Relaxed surfaces of Ag2CaV4O12 (P4/nbm)

Miller indices refer to the conventional cell with roughly a = 10.5 Å, c = 5.1 Å. A slab's termination, or an adsorbate's site, needn't be the most stable one. Unless it was free, the lattice is the bulk crystal's, which may come from another functional.

A (111) slab (12 Ag, 6 Ca, 72 O and 24 V atoms), relaxed in r2SCAN:
114
Lattice="11.4714 0 0 2.1539 11.2673 0 0 0 28.3341" pbc="T T F"
O 0.827 3.163 7.687
O 10.171 5.887 7.661
O 9.037 8.813 7.873
O 3.351 1.621 7.992
Ag 11.158 9.191 8.285
O 7.177 10.745 8.409
V 7.986 9.317 9.017
V 3.737 0.538 9.08
V 1.132 3.533 9.196
V 10.539 6.029 9.196
O 2.563 4.633 9.446
O 11.873 7.281 9.425
O 6.845 8.141 9.383
O 4.563 10.814 9.461
O 11.14 4.443 9.828
O 11.566 10.771 9.922
Ag 4.669 8.606 9.996
O 1.265 2.141 10.138
O 5.987 3.73 10.065
O 9.178 6.484 10.078
Ca 6.907 5.902 10.224
Ca 0.283 0.054 10.272
Ag 9.396 3.022 10.293
O 7.436 1.404 10.41
O 4.61 6.325 10.439
O 4.51 1.344 10.545
O 2.393 8.966 10.466
O 8.942 9.85 10.499
V 5.944 2.327 10.913
V 3.31 5.349 10.86
V 12.717 7.832 10.903
V 10.193 11.059 10.868
O 2.073 6.427 11.619
O 10.441 1.489 11.681
O 8.135 4.387 11.668
O 3.695 4.175 11.965
Ag 9.322 7.755 12.026
O 11.6 8.428 11.971
Ag 2.569 2.068 12.052
O 7.059 7.037 12.226
O 3.549 11.242 12.278
O 10.454 11.058 12.506
O 6.048 2.549 12.566
O 5.085 8.946 12.624
V 10.557 1.849 13.293
V 8.481 4.4 13.282
V 5.903 7.517 13.31
V 3.827 9.996 13.328
O 11.985 2.896 13.523
O 9.796 5.595 13.502
O 4.769 6.36 13.637
O 2.478 9.086 13.638
O 9.119 2.796 13.791
O 3.6 1.847 14.114
O 9.325 8.863 14.087
O 10.683 0.5 14.247
Ag 7.17 1.172 14.167
Ca 4.857 3.97 14.167
O 7.178 4.806 14.22
Ag 2.524 6.791 14.167
Ca 11.644 9.634 14.167
O 7.363 10.831 14.544
O 2.526 4.505 14.697
O 11.75 7.267 14.696
O 6.728 8.035 14.811
O 4.488 10.691 14.832
V 1.176 3.609 15.024
V 10.603 6.113 15.006
V 8.024 9.241 15.041
V 3.754 0.491 15.052
O 11.398 4.68 15.71
O 6.029 2.533 15.769
O 10.469 11.07 15.828
O 1.432 2.383 16.108
O 9.432 6.62 16.056
Ag 0.301 0.295 16.308
Ag 7.155 5.86 16.282
O 4.874 5.15 16.37
O 12.838 9.451 16.364
O 3.832 0.828 16.666
O 2.966 7.166 16.715
O 8.399 9.287 16.653
V 6.267 2.594 17.421
V 1.742 8.242 17.432
V 8.364 0.06 17.467
V 3.793 5.748 17.474
O 9.786 1.062 17.835
O 7.502 3.818 17.789
O 6.894 0.955 17.925
O 2.59 4.655 17.895
O 11.884 7.329 17.868
Ag 7.09 10.601 18.041
Ca 2.575 2.319 18.111
Ca 9.562 7.728 18.062
O 7.328 7.154 18.196
O 1.576 0.198 18.256
O 4.881 2.815 18.269
Ag 11.81 5.025 18.338
O 10.543 9.925 18.412
O 5.367 9.155 18.506
O 9.662 5.544 18.873
O 4.637 6.348 18.888
O 2.442 8.968 18.909
O 11.859 2.801 18.951
V 5.985 7.547 19.138
V 3.922 10.043 19.138
V 10.489 1.9 19.317
V 8.438 4.426 19.254
O 9.239 2.964 19.926
Ag 12.171 10.029 20.049
O 7.447 5.008 20.342
O 10.786 0.773 20.461
O 6.406 7.776 20.647
O 4.131 10.378 20.673

A (100) slab (4 Ag, 2 Ca, 24 O and 8 V atoms), relaxed in r2SCAN:
38
Lattice="4.9707 0 0 0 10.3385 0 0 0 26.6112" pbc="T T F"
O 3.229 1.786 7.221
O 0.953 3.102 7.59
V 2.271 2.56 8.315
Ag 4.774 0.785 8.356
O 3.086 3.857 9.306
O 1.748 1.187 9.488
O 3.736 9.546 9.938
O 1.571 6.129 10.064
V 2.592 4.955 10.584
V 2.563 0.155 10.66
Ca 0.064 7.684 10.977
O 3.921 5.676 11.301
O 1.379 9.582 11.388
O 1.844 3.871 11.845
O 3.297 1.28 11.853
V 2.548 2.575 12.844
O 3.727 8.412 12.801
O 1.339 7.032 12.885
Ag 0.096 5.091 13.287
Ag 0.096 10.26 13.325
O 1.339 1.863 13.726
O 3.727 3.243 13.81
V 2.548 7.745 13.767
O 3.297 6.449 14.759
O 1.844 9.04 14.766
O 1.379 4.413 15.223
O 3.921 0.507 15.31
Ca 0.064 2.515 15.634
V 2.563 5.324 15.951
V 2.592 10.124 16.027
O 1.571 0.96 16.547
O 3.736 4.376 16.673
O 1.748 6.356 17.123
O 3.086 9.026 17.305
Ag 4.774 5.954 18.256
V 2.271 7.729 18.296
O 0.953 8.271 19.021
O 3.229 6.955 19.39

A (101) slab (12 Ag, 6 Ca, 72 O and 24 V atoms), relaxed in r2SCAN with the first 66 atoms held:
114
Lattice="10.3385 0 0 0 11.4714 0 0 0 31.1566" pbc="T T F"
O 8.462 4.313 11.904
O 3.293 10.09 11.99
O 6.512 10.937 12.097
V 5.445 0.901 12.218
V 10.062 0.901 12.218
Ca 7.754 6.637 12.218
O 6.512 2.338 12.339
O 3.293 3.184 12.447
O 8.462 8.961 12.533
O 0.626 2.058 12.989
O 5.796 7.834 13.074
V 7.754 10.292 13.219
Ag 0 4.308 13.338
Ag 5.169 4.308 13.338
O 1.343 8.517 13.261
O 8.996 0.099 13.416
V 2.585 9.795 13.458
O 4.543 0.781 13.602
O 9.712 6.558 13.688
O 1.876 11.126 14.144
O 7.046 5.431 14.23
O 3.827 6.278 14.337
Ca 2.585 1.978 14.458
V 0.276 7.714 14.458
V 4.893 7.714 14.458
O 3.827 9.15 14.579
O 7.046 9.997 14.687
O 1.876 4.302 14.773
O 9.712 8.87 15.229
O 4.543 3.176 15.314
O 8.996 3.858 15.501
V 2.585 5.634 15.459
Ag 0 11.12 15.578
Ag 5.169 11.12 15.578
V 7.754 5.136 15.698
O 1.343 6.912 15.656
O 5.796 7.594 15.842
O 0.626 1.899 15.928
O 8.462 6.467 16.384
O 3.293 0.773 16.47
O 6.512 1.619 16.577
V 5.445 3.055 16.698
V 10.062 3.055 16.698
Ca 7.754 8.791 16.698
O 6.512 4.492 16.819
O 3.293 5.338 16.927
O 8.462 11.115 17.012
O 0.626 4.211 17.469
O 5.796 9.988 17.554
V 7.754 0.975 17.699
O 1.343 10.67 17.741
Ag 0 6.462 17.818
Ag 5.169 6.462 17.818
V 2.585 0.477 17.938
O 8.996 2.253 17.896
O 4.543 2.935 18.082
O 9.712 8.712 18.168
O 1.876 1.808 18.624
O 7.046 7.585 18.71
O 3.827 8.432 18.817
Ca 2.585 4.132 18.938
V 0.276 9.868 18.938
V 4.893 9.868 18.938
O 3.827 11.304 19.059
O 7.046 0.679 19.167
O 1.876 6.456 19.252
O 3.354 8.215 7.506
O 5.885 5.844 8.75
O 1.469 6.693 8.905
V 2.722 7.979 8.94
O 9.864 4.803 8.992
Ag 10.152 2.673 9.242
O 2.029 9.424 9.505
O 7.183 3.279 9.744
O 3.784 4.339 9.947
V 0.355 5.826 9.949
V 4.928 5.766 10.006
O 3.997 7.353 10.088
O 1.914 2.257 10.18
Ca 2.56 0.02 10.266
O 9.652 6.916 10.704
O 4.55 0.916 10.842
O 9.021 1.652 11.007
V 2.599 3.595 10.975
Ag 0.138 8.983 11.035
V 7.754 2.98 11.199
O 1.316 4.834 11.164
Ag 5.142 8.971 11.188
O 5.837 5.625 11.414
O 0.618 11.204 11.422
O 9.737 11.066 19.709
O 4.548 5.119 19.774
O 9.099 5.984 19.942
Ag 5.223 1.831 19.968
V 2.539 7.805 19.951
Ag 10.262 1.831 20.132
O 1.324 9.109 20.113
V 7.819 7.193 20.15
O 0.79 3.889 20.445
O 5.755 9.851 20.378
O 8.328 8.56 20.93
Ca 7.847 10.806 20.894
O 6.428 3.388 21.084
V 5.501 4.955 21.152
V 10.1 5.027 21.185
O 6.636 6.394 21.234
O 3.207 7.539 21.407
O 8.436 1.388 21.653
Ag 5.258 8.101 21.878
O 0.601 6.054 22.049
V 7.76 2.839 22.232
O 8.961 4.153 22.251
O 4.584 4.957 22.446
O 7.14 2.597 23.672

A (201) slab (12 Ag, 6 Ca, 72 O and 24 V atoms), relaxed in r2SCAN with the first 56 atoms held:
114
Lattice="10.3385 0 0 0 14.3428 0 0 0 28.3601" pbc="T T F"
O 4.543 7.068 11.949
O 5.796 14.24 11.949
O 8.462 3.607 11.961
O 8.996 6.362 11.985
O 1.876 10.779 11.961
O 1.343 13.533 11.985
V 7.754 5.086 12.197
V 2.585 12.258 12.197
Ca 7.754 1.302 12.389
Ca 2.585 8.473 12.389
V 2.585 4.688 12.58
V 7.754 11.86 12.58
O 5.796 2.706 12.828
O 1.343 3.413 12.792
O 1.876 6.167 12.816
O 4.543 9.878 12.828
O 8.996 10.584 12.792
O 8.462 13.339 12.816
O 7.046 5.264 13.684
O 3.293 12.436 13.684
O 9.712 1.686 13.809
O 3.827 4.427 13.846
O 0.626 8.857 13.809
O 6.512 11.598 13.846
V 0.276 3.024 14.18
V 4.893 3.024 14.18
Ag 0 6.61 14.18
Ag 5.169 6.61 14.18
V 5.445 10.196 14.18
V 10.062 10.196 14.18
Ag 0 13.781 14.18
Ag 5.169 13.781 14.18
O 3.827 1.622 14.514
O 6.512 8.794 14.514
O 9.712 4.363 14.551
O 0.626 11.535 14.551
O 7.046 0.784 14.676
O 3.293 7.956 14.676
O 5.796 3.342 15.532
O 8.462 7.053 15.544
O 4.543 10.514 15.532
O 1.876 14.224 15.544
O 1.343 2.636 15.568
O 8.996 9.807 15.568
V 2.585 1.36 15.78
V 7.754 8.532 15.78
Ca 7.754 4.747 15.972
Ca 2.585 11.918 15.972
V 7.754 0.962 16.163
V 2.585 8.134 16.163
O 8.462 2.441 16.399
O 5.796 6.152 16.411
O 1.343 6.858 16.375
O 1.876 9.613 16.399
O 4.543 13.323 16.411
O 8.996 14.029 16.375
O 2.98 1.248 7.409
O 7.248 8.216 7.385
V 7.834 8.353 8.85
V 2.541 1.216 8.936
O 8.417 9.952 9.09
Ca 7.816 12.096 9.056
O 9.111 7.153 9.155
O 1.33 14.208 9.248
O 1.773 2.605 9.34
O 4.456 6.379 9.328
O 6.012 13.461 9.319
O 4.023 0.932 10.072
O 6.562 7.982 10.096
O 9.729 12.508 10.137
O 0.563 5.389 10.268
V 4.968 13.857 10.545
Ag 0.029 3.172 10.585
V 5.412 6.627 10.565
V 10.099 6.756 10.581
Ag 10.283 10.191 10.58
V 0.27 13.885 10.566
Ag 4.797 2.997 10.694
O 9.604 0.849 10.833
O 6.477 5.202 10.95
O 0.774 8.077 10.898
O 3.839 12.525 10.943
Ag 5.738 9.781 10.984
O 3.323 4.542 11.14
O 7.024 11.627 11.098
O 7.016 8.678 17.221
O 3.315 1.593 17.262
O 6.499 0.696 17.417
Ag 4.6 3.44 17.376
O 3.861 8.019 17.41
O 9.564 5.143 17.462
O 0.734 12.372 17.527
Ag 5.542 10.223 17.666
Ag 0.055 3.029 17.781
V 0.24 6.465 17.779
V 4.926 6.593 17.795
Ag 10.31 10.048 17.775
V 5.371 13.706 17.815
V 10.068 13.678 17.794
O 9.775 7.831 18.093
O 0.609 0.712 18.223
O 3.776 5.239 18.264
O 6.316 12.288 18.288
O 5.883 6.841 19.032
O 8.565 10.615 19.02
O 4.326 14.102 19.041
O 9.009 13.355 19.112
O 1.228 6.067 19.205
Ca 2.522 1.124 19.304
O 1.921 3.268 19.271
V 7.797 12.004 19.424
V 2.504 4.867 19.51
O 3.091 5.004 20.975
O 7.359 11.972 20.951
